Relaxed structures: amorphous Al0.8Sc0.2O1.29N0.14 on GaN

The learned potential PET-MAD made the insulator by melting and quenching. DFT then relaxed each cell, the stacks only partly.

A periodic stack with two interfaces, and hydrogen caps where the channel is cut (Al40Ga120H18N128O72Sc10), relaxed in r2SCAN:
388
Lattice="9.5674 5.5237 0 -9.5674 5.5237 0 0 0 45.5639" pbc="T T T"
Ga 1.622 2.711 0
Ga -3.171 5.469 0.038
Ga -4.77 2.779 0.051
Ga 0.041 5.523 0.064
Ga 1.62 8.257 0.071
Ga 6.383 5.511 0.275
N -3.165 1.834 0.639
N 0.014 1.792 0.629
N 4.788 4.556 0.575
N -6.363 7.313 0.617
N -3.163 7.348 0.609
N -1.579 10.095 0.6
N 1.607 10.115 0.623
N 1.63 4.547 0.65
N -4.779 4.617 0.68
N -1.563 4.594 0.677
N 3.232 7.337 0.675
N -0.003 7.385 0.668
Ga 0.004 1.837 2.575
Ga -3.186 1.862 2.616
Ga -7.962 4.609 2.565
Ga -4.793 4.617 2.591
Ga -1.591 4.604 2.6
Ga 1.601 4.592 2.582
Ga 4.761 4.588 2.588
Ga -6.38 7.347 2.561
Ga -3.185 7.361 2.572
Ga -0.001 7.37 2.602
Ga 3.195 7.36 2.596
Ga -1.572 10.114 2.603
N 0 0 3.237
N -4.784 2.762 3.237
N -1.595 2.762 3.237
N 1.595 2.762 3.237
N 4.784 2.762 3.237
N -6.378 5.524 3.237
N -3.189 5.524 3.237
N 0 5.524 3.237
N 3.189 5.524 3.237
N 6.378 5.524 3.237
N -1.595 8.286 3.237
N 1.595 8.286 3.237
Ga 0 0 5.194
Ga -4.784 2.762 5.194
Ga -1.595 2.762 5.194
Ga 1.595 2.762 5.194
Ga 4.784 2.762 5.194
Ga -6.378 5.524 5.194
Ga -3.189 5.524 5.194
Ga 0 5.524 5.194
Ga 3.189 5.524 5.194
Ga 6.378 5.524 5.194
Ga -1.595 8.286 5.194
Ga 1.595 8.286 5.194
N -3.189 1.841 5.835
N 0 1.841 5.835
N 3.189 1.841 5.835
N -7.973 4.603 5.835
N -4.784 4.603 5.835
N -1.595 4.603 5.835
N 1.595 4.603 5.835
N 4.784 4.603 5.835
N 7.973 4.603 5.835
N -3.189 7.365 5.835
N 0 7.365 5.835
N 3.189 7.365 5.835
Ga -3.189 1.841 7.792
Ga 0 1.841 7.792
Ga 3.189 1.841 7.792
Ga -7.973 4.603 7.792
Ga -4.784 4.603 7.792
Ga -1.595 4.603 7.792
Ga 1.595 4.603 7.792
Ga 4.784 4.603 7.792
Ga 7.973 4.603 7.792
Ga -3.189 7.365 7.792
Ga 0 7.365 7.792
Ga 3.189 7.365 7.792
N 0 0 8.432
N -4.784 2.762 8.432
N -1.595 2.762 8.432
N 1.595 2.762 8.432
N 4.784 2.762 8.432
N -6.378 5.524 8.432
N -3.189 5.524 8.432
N 0 5.524 8.432
N 3.189 5.524 8.432
N 6.378 5.524 8.432
N -1.595 8.286 8.432
N 1.595 8.286 8.432
Ga 0 0 10.389
Ga -4.784 2.762 10.389
Ga -1.595 2.762 10.389
Ga 1.595 2.762 10.389
Ga 4.784 2.762 10.389
Ga -6.378 5.524 10.389
Ga -3.189 5.524 10.389
Ga 0 5.524 10.389
Ga 3.189 5.524 10.389
Ga 6.378 5.524 10.389
Ga -1.595 8.286 10.389
Ga 1.595 8.286 10.389
N -3.189 1.841 11.029
N 0 1.841 11.029
N 3.189 1.841 11.029
N -7.973 4.603 11.029
N -4.784 4.603 11.029
N -1.595 4.603 11.029
N 1.595 4.603 11.029
N 4.784 4.603 11.029
N 7.973 4.603 11.029
N -3.189 7.365 11.029
N 0 7.365 11.029
N 3.189 7.365 11.029
H -3.189 1.841 12.049
H 0 1.841 12.049
H 3.189 1.841 12.049
H -7.973 4.603 12.049
H -1.595 4.603 12.049
H 4.784 4.603 12.049
H -3.189 7.365 12.049
H 0 7.365 12.049
H 3.189 7.365 12.049
H -3.189 1.841 16.009
H 0 1.841 16.009
H 3.189 1.841 16.009
H -7.973 4.603 16.009
H -1.595 4.603 16.009
H 4.784 4.603 16.009
H -3.189 7.365 16.009
H 0 7.365 16.009
H 3.189 7.365 16.009
N -3.189 1.841 17.029
N 0 1.841 17.029
N 3.189 1.841 17.029
N -7.973 4.603 17.029
N -4.784 4.603 17.029
N -1.595 4.603 17.029
N 1.595 4.603 17.029
N 4.784 4.603 17.029
N 7.973 4.603 17.029
N -3.189 7.365 17.029
N 0 7.365 17.029
N 3.189 7.365 17.029
Ga 0 0 17.669
Ga -4.784 2.762 17.669
Ga -1.595 2.762 17.669
Ga 1.595 2.762 17.669
Ga 4.784 2.762 17.669
Ga -6.378 5.524 17.669
Ga -3.189 5.524 17.669
Ga 0 5.524 17.669
Ga 3.189 5.524 17.669
Ga 6.378 5.524 17.669
Ga -1.595 8.286 17.669
Ga 1.595 8.286 17.669
N 0 0 19.626
N -4.784 2.762 19.626
N -1.595 2.762 19.626
N 1.595 2.762 19.626
N 4.784 2.762 19.626
N -6.378 5.524 19.626
N -3.189 5.524 19.626
N 0 5.524 19.626
N 3.189 5.524 19.626
N 6.378 5.524 19.626
N -1.595 8.286 19.626
N 1.595 8.286 19.626
Ga -3.189 1.841 20.266
Ga 0 1.841 20.266
Ga 3.189 1.841 20.266
Ga -7.973 4.603 20.266
Ga -4.784 4.603 20.266
Ga -1.595 4.603 20.266
Ga 1.595 4.603 20.266
Ga 4.784 4.603 20.266
Ga 7.973 4.603 20.266
Ga -3.189 7.365 20.266
Ga 0 7.365 20.266
Ga 3.189 7.365 20.266
N -3.189 1.841 22.223
N 0 1.841 22.223
N 3.189 1.841 22.223
N -7.973 4.603 22.223
N -4.784 4.603 22.223
N -1.595 4.603 22.223
N 1.595 4.603 22.223
N 4.784 4.603 22.223
N 7.973 4.603 22.223
N -3.189 7.365 22.223
N 0 7.365 22.223
N 3.189 7.365 22.223
Ga 0 0 22.863
Ga -4.784 2.762 22.863
Ga -1.595 2.762 22.863
Ga 1.595 2.762 22.863
Ga 4.784 2.762 22.863
Ga -6.378 5.524 22.863
Ga -3.189 5.524 22.863
Ga 0 5.524 22.863
Ga 3.189 5.524 22.863
Ga 6.378 5.524 22.863
Ga -1.595 8.286 22.863
Ga 1.595 8.286 22.863
N 0 0 24.82
N -4.784 2.762 24.82
N -1.595 2.762 24.82
N 1.595 2.762 24.82
N 4.784 2.762 24.82
N -6.378 5.524 24.82
N -3.189 5.524 24.82
N 0 5.524 24.82
N 3.189 5.524 24.82
N 6.378 5.524 24.82
N -1.595 8.286 24.82
N 1.595 8.286 24.82
Ga -6.373 7.358 25.418
Ga -3.185 7.361 25.445
Ga 6.378 7.358 25.446
Ga -0.004 1.836 25.467
Ga -4.788 4.61 25.472
Ga -1.585 4.616 25.481
Ga 1.59 4.623 25.453
Ga 4.781 4.608 25.465
Ga 7.967 4.614 25.473
Ga 0.004 7.372 25.5
Ga 3.178 7.365 25.483
Ga 1.579 10.134 25.494
N -6.38 7.344 27.331
N -3.197 1.852 27.367
N -0.006 1.87 27.437
N 4.751 4.602 27.403
N 7.939 4.65 27.405
N 1.563 4.668 27.384
N -3.182 7.351 27.373
N -4.82 4.623 27.45
N -8.039 4.654 27.481
N -1.57 4.654 27.45
N 0.007 7.425 27.485
N 3.149 7.386 27.456
Ga 1.616 2.809 27.901
Ga -1.614 2.789 27.985
Ga -6.426 5.553 28.048
Ga -4.785 8.279 27.951
Ga -1.634 8.341 28.029
Ga 4.773 8.279 27.988
Ga -3.197 5.542 28.067
Ga 3.161 5.504 28.1
Ga 6.344 5.53 28.103
Ga 0.021 5.588 28.149
Ga 1.597 8.359 28.129
Ga 9.471 5.576 28.167
O 2.151 3.024 29.618
O -4.788 7.803 29.732
O -1.807 2.827 29.842
O 4.942 8.17 29.849
O -1.875 8.413 29.822
O -3.18 5.327 29.93
O 3.234 5.628 29.944
O 6.103 5.584 29.899
O -6.713 5.724 29.964
O 9.054 5.727 29.979
O 0.399 5.791 30.002
O 1.615 8.629 30.082
Al 3.228 1.897 30.452
Al -3.243 3.636 30.48
Al 4.7 6.435 30.526
Al -0.962 1.678 30.93
Al 0.751 7.281 30.94
Sc -3.233 7.368 30.896
Sc 1.682 4.361 31.089
Al -7.419 4.545 31.119
Sc -1.603 9.918 31.352
O 0.399 2.586 31.456
O -0.45 8.109 31.886
O 2.967 2.672 31.999
O -3.284 9.054 32.019
O 7.434 6.59 32.117
O -3.411 3.527 32.212
O -4.652 6.433 32.157
O 1.797 6.614 32.214
O 4.498 6.779 32.226
O -8.442 5.308 32.334
O -6.228 4.089 32.487
Al -4.516 4.775 32.845
Al 1.229 2.352 33.012
Al 5.99 7.269 33.099
O 1.28 4.147 33.177
Al 3.202 7.527 33.349
Al -5.455 7.607 33.301
Al -0.257 8.254 33.646
Al 6.324 4.123 33.734
Al 1.211 5.755 33.711
Al -7.536 4.842 33.837
N -1.372 9.7 33.844
O -6.995 6.882 34.041
O -0.136 1.892 34.079
O 1.499 8.614 34.082
O -0.295 6.525 34.209
O 6.125 5.891 34.345
O 4.679 8.166 34.301
N 4.947 3.185 34.415
O -4.108 5.23 34.442
Al 8.864 5.738 34.501
O 2.681 6.235 34.544
O -8.702 5.382 35.293
Al -4.904 4.043 35.394
O -6.526 4.762 35.474
Al -0.44 2.47 35.756
Al -7.17 6.551 35.828
O -1.429 0.973 36.008
O -1.254 3.944 35.995
Al 4.61 3.373 36.148
Sc -0.969 5.862 36.075
Al 6.484 5.936 36.097
Al 2.612 6.04 36.281
Sc 1.258 9.091 36.329
O 1.258 2.373 36.497
O 0.997 5.31 36.627
O -5.604 7.156 36.648
O -0.409 8.071 36.58
O 6.151 4.271 36.818
O 2.729 7.699 36.865
O -2.699 6.644 36.972
O -4.43 4.304 37.073
N 3.454 4.547 37.057
O 5.585 6.941 37.202
Al 1.745 3.861 37.41
Al -4.317 6.094 37.358
Sc -1.872 8.338 37.859
Al -3.948 2.944 38.121
O 1.539 9.546 38.356
Sc 4.927 5.252 38.47
Al 2.596 8.156 38.58
O -2.595 3.599 39.039
O -1.296 9.95 38.982
O -4.356 6.349 39.099
O 1.57 3.781 39.213
O 1.561 6.903 39.186
O 4.234 8.219 39.237
O -1.223 6.954 39.428
O 0.691 0.857 39.623
O 5.704 3.603 39.58
Al 0.39 10.195 39.629
O 6.301 6.338 39.743
Al 2.04 5.38 40.032
Sc -2.598 5.631 39.966
O 3.775 5.68 40.11
Al 7.002 4.734 40.195
Al 1.524 2.208 40.313
Al -4.723 7.646 40.32
Al 0.258 7.329 40.414
Sc -1.995 2.382 40.49
Al 4.541 7.237 40.779
N 3.181 2.11 41.097
N 0.27 9.024 41.111
N 0.956 5.857 41.418
O -3.414 7.002 41.379
O 0.093 2.538 41.48
O -2.002 4.439 41.505
O -3.64 2.547 41.577
O 7.462 4.991 41.807
O 3.208 7.776 41.826
Sc -0.223 4.51 42.458
Al -0.803 9.602 42.499
Al -3.061 3.648 42.937
Al 1.926 6.601 42.887
Al -6.378 7.094 42.861
Al -0.06 1.722 43.108
Al -3.19 7.161 43.087
Al 3.261 9.085 43.056
N -6.414 5.355 43.473
O 9.373 5.501 43.62
O -1.787 8.293 43.595
O 1.589 2.293 43.708
N -1.445 2.858 43.654
O -2.997 5.474 43.733
O 3.133 5.605 43.683
O -4.788 7.789 43.694
O -4.637 3.166 43.816
O 1.845 8.203 43.819
O 0.337 5.774 43.868
Ga -6.358 5.473 45.362
Ga -1.548 2.77 45.521
Ga 3.179 5.516 45.458
Ga -4.79 8.213 45.528
Ga -1.575 8.247 45.501
Ga 0.037 11.005 45.519

A periodic stack with two interfaces, and hydrogen caps where the channel is cut (Al40Ga120H18N128O72Sc10), relaxed in r2SCAN:
388
Lattice="9.5674 5.5237 0 -9.5674 5.5237 0 0 0 45.7253" pbc="T T T"
Ga -6.24 5.502 0.009
Ga 1.678 2.689 0.083
Ga -4.683 8.287 0.109
Ga -1.54 8.26 0.066
Ga 1.672 8.32 0.061
Ga -1.606 2.735 0.212
N 0.022 1.799 0.569
N -7.894 4.635 0.634
N -1.527 4.609 0.566
N 1.598 4.571 0.607
N 4.793 4.629 0.609
N 3.252 7.311 0.585
N -4.694 4.552 0.676
N -6.282 7.329 0.722
N -3.113 7.313 0.69
N 6.438 7.29 0.73
N 0.079 7.369 0.666
N -1.55 10.094 0.657
Ga 0.008 1.82 2.581
Ga -7.965 4.614 2.574
Ga -4.775 4.598 2.593
Ga -1.588 4.618 2.589
Ga 1.597 4.607 2.576
Ga 4.783 4.617 2.571
Ga 7.978 4.605 2.576
Ga 6.372 7.348 2.635
Ga -6.36 7.352 2.626
Ga -3.179 7.357 2.614
Ga 0.009 7.371 2.602
Ga 3.203 7.354 2.559
N 0 0 3.237
N -4.784 2.762 3.237
N -1.595 2.762 3.237
N 1.595 2.762 3.237
N 4.784 2.762 3.237
N -6.378 5.524 3.237
N -3.189 5.524 3.237
N 0 5.524 3.237
N 3.189 5.524 3.237
N 6.378 5.524 3.237
N -1.595 8.286 3.237
N 1.595 8.286 3.237
Ga 0 0 5.194
Ga -4.784 2.762 5.194
Ga -1.595 2.762 5.194
Ga 1.595 2.762 5.194
Ga 4.784 2.762 5.194
Ga -6.378 5.524 5.194
Ga -3.189 5.524 5.194
Ga 0 5.524 5.194
Ga 3.189 5.524 5.194
Ga 6.378 5.524 5.194
Ga -1.595 8.286 5.194
Ga 1.595 8.286 5.194
N -3.189 1.841 5.835
N 0 1.841 5.835
N 3.189 1.841 5.835
N -7.973 4.603 5.835
N -4.784 4.603 5.835
N -1.595 4.603 5.835
N 1.595 4.603 5.835
N 4.784 4.603 5.835
N 7.973 4.603 5.835
N -3.189 7.365 5.835
N 0 7.365 5.835
N 3.189 7.365 5.835
Ga -3.189 1.841 7.792
Ga 0 1.841 7.792
Ga 3.189 1.841 7.792
Ga -7.973 4.603 7.792
Ga -4.784 4.603 7.792
Ga -1.595 4.603 7.792
Ga 1.595 4.603 7.792
Ga 4.784 4.603 7.792
Ga 7.973 4.603 7.792
Ga -3.189 7.365 7.792
Ga 0 7.365 7.792
Ga 3.189 7.365 7.792
N 0 0 8.432
N -4.784 2.762 8.432
N -1.595 2.762 8.432
N 1.595 2.762 8.432
N 4.784 2.762 8.432
N -6.378 5.524 8.432
N -3.189 5.524 8.432
N 0 5.524 8.432
N 3.189 5.524 8.432
N 6.378 5.524 8.432
N -1.595 8.286 8.432
N 1.595 8.286 8.432
Ga 0 0 10.389
Ga -4.784 2.762 10.389
Ga -1.595 2.762 10.389
Ga 1.595 2.762 10.389
Ga 4.784 2.762 10.389
Ga -6.378 5.524 10.389
Ga -3.189 5.524 10.389
Ga 0 5.524 10.389
Ga 3.189 5.524 10.389
Ga 6.378 5.524 10.389
Ga -1.595 8.286 10.389
Ga 1.595 8.286 10.389
N -3.189 1.841 11.029
N 0 1.841 11.029
N 3.189 1.841 11.029
N -7.973 4.603 11.029
N -4.784 4.603 11.029
N -1.595 4.603 11.029
N 1.595 4.603 11.029
N 4.784 4.603 11.029
N 7.973 4.603 11.029
N -3.189 7.365 11.029
N 0 7.365 11.029
N 3.189 7.365 11.029
H -3.189 1.841 12.049
H 0 1.841 12.049
H 3.189 1.841 12.049
H -7.973 4.603 12.049
H -1.595 4.603 12.049
H 4.784 4.603 12.049
H -3.189 7.365 12.049
H 0 7.365 12.049
H 3.189 7.365 12.049
H -3.189 1.841 16.009
H 0 1.841 16.009
H 3.189 1.841 16.009
H -7.973 4.603 16.009
H -1.595 4.603 16.009
H 4.784 4.603 16.009
H -3.189 7.365 16.009
H 0 7.365 16.009
H 3.189 7.365 16.009
N -3.189 1.841 17.029
N 0 1.841 17.029
N 3.189 1.841 17.029
N -7.973 4.603 17.029
N -4.784 4.603 17.029
N -1.595 4.603 17.029
N 1.595 4.603 17.029
N 4.784 4.603 17.029
N 7.973 4.603 17.029
N -3.189 7.365 17.029
N 0 7.365 17.029
N 3.189 7.365 17.029
Ga 0 0 17.669
Ga -4.784 2.762 17.669
Ga -1.595 2.762 17.669
Ga 1.595 2.762 17.669
Ga 4.784 2.762 17.669
Ga -6.378 5.524 17.669
Ga -3.189 5.524 17.669
Ga 0 5.524 17.669
Ga 3.189 5.524 17.669
Ga 6.378 5.524 17.669
Ga -1.595 8.286 17.669
Ga 1.595 8.286 17.669
N 0 0 19.626
N -4.784 2.762 19.626
N -1.595 2.762 19.626
N 1.595 2.762 19.626
N 4.784 2.762 19.626
N -6.378 5.524 19.626
N -3.189 5.524 19.626
N 0 5.524 19.626
N 3.189 5.524 19.626
N 6.378 5.524 19.626
N -1.595 8.286 19.626
N 1.595 8.286 19.626
Ga -3.189 1.841 20.266
Ga 0 1.841 20.266
Ga 3.189 1.841 20.266
Ga -7.973 4.603 20.266
Ga -4.784 4.603 20.266
Ga -1.595 4.603 20.266
Ga 1.595 4.603 20.266
Ga 4.784 4.603 20.266
Ga 7.973 4.603 20.266
Ga -3.189 7.365 20.266
Ga 0 7.365 20.266
Ga 3.189 7.365 20.266
N -3.189 1.841 22.223
N 0 1.841 22.223
N 3.189 1.841 22.223
N -7.973 4.603 22.223
N -4.784 4.603 22.223
N -1.595 4.603 22.223
N 1.595 4.603 22.223
N 4.784 4.603 22.223
N 7.973 4.603 22.223
N -3.189 7.365 22.223
N 0 7.365 22.223
N 3.189 7.365 22.223
Ga 0 0 22.863
Ga -4.784 2.762 22.863
Ga -1.595 2.762 22.863
Ga 1.595 2.762 22.863
Ga 4.784 2.762 22.863
Ga -6.378 5.524 22.863
Ga -3.189 5.524 22.863
Ga 0 5.524 22.863
Ga 3.189 5.524 22.863
Ga 6.378 5.524 22.863
Ga -1.595 8.286 22.863
Ga 1.595 8.286 22.863
N 0 0 24.82
N -4.784 2.762 24.82
N -1.595 2.762 24.82
N 1.595 2.762 24.82
N 4.784 2.762 24.82
N -6.378 5.524 24.82
N -3.189 5.524 24.82
N 0 5.524 24.82
N 3.189 5.524 24.82
N 6.378 5.524 24.82
N -1.595 8.286 24.82
N 1.595 8.286 24.82
Ga -0.009 1.841 25.424
Ga 3.186 1.843 25.421
Ga 4.776 4.597 25.419
Ga 3.176 7.373 25.445
Ga -1.59 10.124 25.443
Ga -3.195 1.852 25.462
Ga -4.78 4.617 25.454
Ga -1.599 4.614 25.499
Ga 1.571 4.62 25.483
Ga -3.19 7.36 25.528
Ga -0.007 7.365 25.504
Ga 1.589 10.122 25.497
N -0.049 1.861 27.323
N 3.137 1.864 27.325
N 4.727 4.599 27.335
N -1.65 4.633 27.443
N 7.948 4.63 27.367
N -4.823 4.653 27.373
N 3.111 7.391 27.382
N 6.303 7.396 27.435
N 1.499 4.678 27.465
N -0.066 7.399 27.468
N 1.55 10.125 27.507
N -3.223 7.373 27.571
Ga 1.537 2.795 27.926
Ga 3.149 5.539 27.944
Ga 6.325 5.526 27.912
Ga -0.053 0.064 28.034
Ga -4.871 2.825 27.98
Ga -1.625 2.774 28.028
Ga 4.685 2.769 28.029
Ga -6.411 5.578 28.01
Ga 1.531 8.27 28.124
Ga -1.629 8.367 28.128
Ga -3.24 5.479 28.198
Ga -0.129 5.572 28.227
O 1.521 2.575 29.71
O 6.292 5.092 29.709
O 4.142 8.607 29.75
O -0.37 0.303 29.845
O -1.407 2.757 29.812
O 4.222 3.023 29.823
O -6.164 5.841 29.828
O 3.539 5.755 29.768
O -3.459 4.984 29.988
O -0.589 5.909 30.02
O -1.276 8.745 29.994
O 1.485 7.802 30.062
Al 4.727 4.594 30.44
Al 3.177 7.321 30.511
Al 0.048 1.951 30.637
Al -5.086 4.651 30.632
Al 7.855 4.938 30.609
Al 2.942 1.891 30.682
Al -0.218 7.484 30.734
Sc -1.955 4.127 31.312
O 1.446 1.324 31.691
O -0.292 3.19 31.933
O 5.169 4.681 32.084
O 7.573 5.811 32.065
O 3.876 7.183 32.072
O -5.681 7.226 32.199
O -5.582 4.421 32.272
O -0.635 7.704 32.485
O -3.122 2.96 32.561
O 2.489 4.015 32.645
Sc 5.898 6.557 32.731
O -2.568 5.412 32.84
Al 1.022 2.989 33.017
Sc -7.075 5.833 33.08
Al 3.265 8.431 33.192
O 1.722 9.423 33.177
Sc 4.38 3.305 33.305
Al -2.037 6.942 33.45
O 1.9 7.033 33.823
Al 0.578 8.227 33.837
Al -3.514 4.17 33.907
Al 2.255 5.306 33.944
O 1.286 1.573 34.149
O -3.374 7.824 34.203
O -5.031 2.995 34.461
N 0.893 4.167 34.609
O 3.929 5.207 34.615
O -1.004 6.559 34.827
O 3.65 2.374 35.045
O -4.596 5.397 34.96
Al 1.907 2.692 35.311
O -2.265 3.997 35.283
Al -0.686 4.84 35.291
O -0.094 8.955 35.3
Al -4.425 7.072 35.47
Al -5.443 4.077 35.83
O -7.089 4.383 36.102
Al 4.002 5.44 36.367
Sc -1.385 7.809 36.483
O -2.471 9.468 36.642
Al 0.907 9.567 36.677
O 1.715 2.6 36.983
O 5.352 6.376 37.04
O -0.742 5.316 37.058
O -3.719 7.159 37.133
O -4.52 3.614 37.227
N 2.345 5.524 37.165
O 4.326 3.913 37.267
O -1.215 2.168 37.394
Sc -2.396 3.78 37.465
Sc 7.481 5.79 37.498
O 0.556 7.952 37.55
O 0.049 10.884 37.555
Al 0.753 6.099 37.655
Al 5.892 3.546 37.936
Al 2.64 3.854 37.85
Sc 0.494 1.704 38.223
Al 4.873 7.65 38.175
Al -3.751 6.67 38.946
O 6.982 4.647 39.026
O -3.224 2.377 39.059
O -1.991 7.432 39.076
O -2.958 5.1 39.201
O 2.295 3.009 39.329
O -7.45 4.373 39.297
O 0.437 6.135 39.406
O 3.566 7.527 39.353
O -4.3 8.36 39.481
Sc 1.427 7.894 39.644
O -5.39 6.26 39.813
Al -1.245 5.745 39.897
O -1.143 3.872 40.02
Al -1.878 8.929 40.106
Al 3.678 2.44 40.19
O 0.129 1.2 40.256
Al -2.966 3.492 40.379
Al -6.084 4.776 40.396
Al -8.748 5.1 40.354
O -0.13 9.156 40.399
Al 3.976 7.515 41.085
Al -0.504 2.674 41.169
N -4.753 3.773 41.281
O -1.602 6.385 41.474
O 2.23 7.295 41.548
O -7.458 5.069 41.599
O -2.457 9.379 41.725
O -2.201 2.378 41.755
O 4.975 6.277 41.808
N 3.567 2.994 41.906
O 0.518 3.587 42.184
Sc 5.268 4.286 42.457
Al 2.084 3.752 42.772
Al 6.239 7.055 42.879
Al -4.466 4.405 43.121
Al -1.623 6.528 43.148
Al 1.648 6.783 43.131
Al -1.52 9.859 43.216
Al -7.726 4.623 43.275
Al -5.915 7.316 43.344
O 2.639 5.348 43.693
N 0.11 10.584 43.715
N -6.017 5.458 43.792
N 6.629 5.452 43.79
O -3.043 5.553 43.785
O 0.058 6.1 43.812
N -4.069 2.832 43.941
O -1.625 8.168 43.929
O 1.903 8.375 43.917
O -4.584 8.275 44.02
O 2.164 2.525 44.061
Ga 3.179 5.468 45.632
Ga 0.027 10.974 45.551
Ga -4.67 2.705 45.67
Ga -3.165 5.502 45.691
Ga 6.444 5.496 45.652
Ga 0.07 5.566 45.664
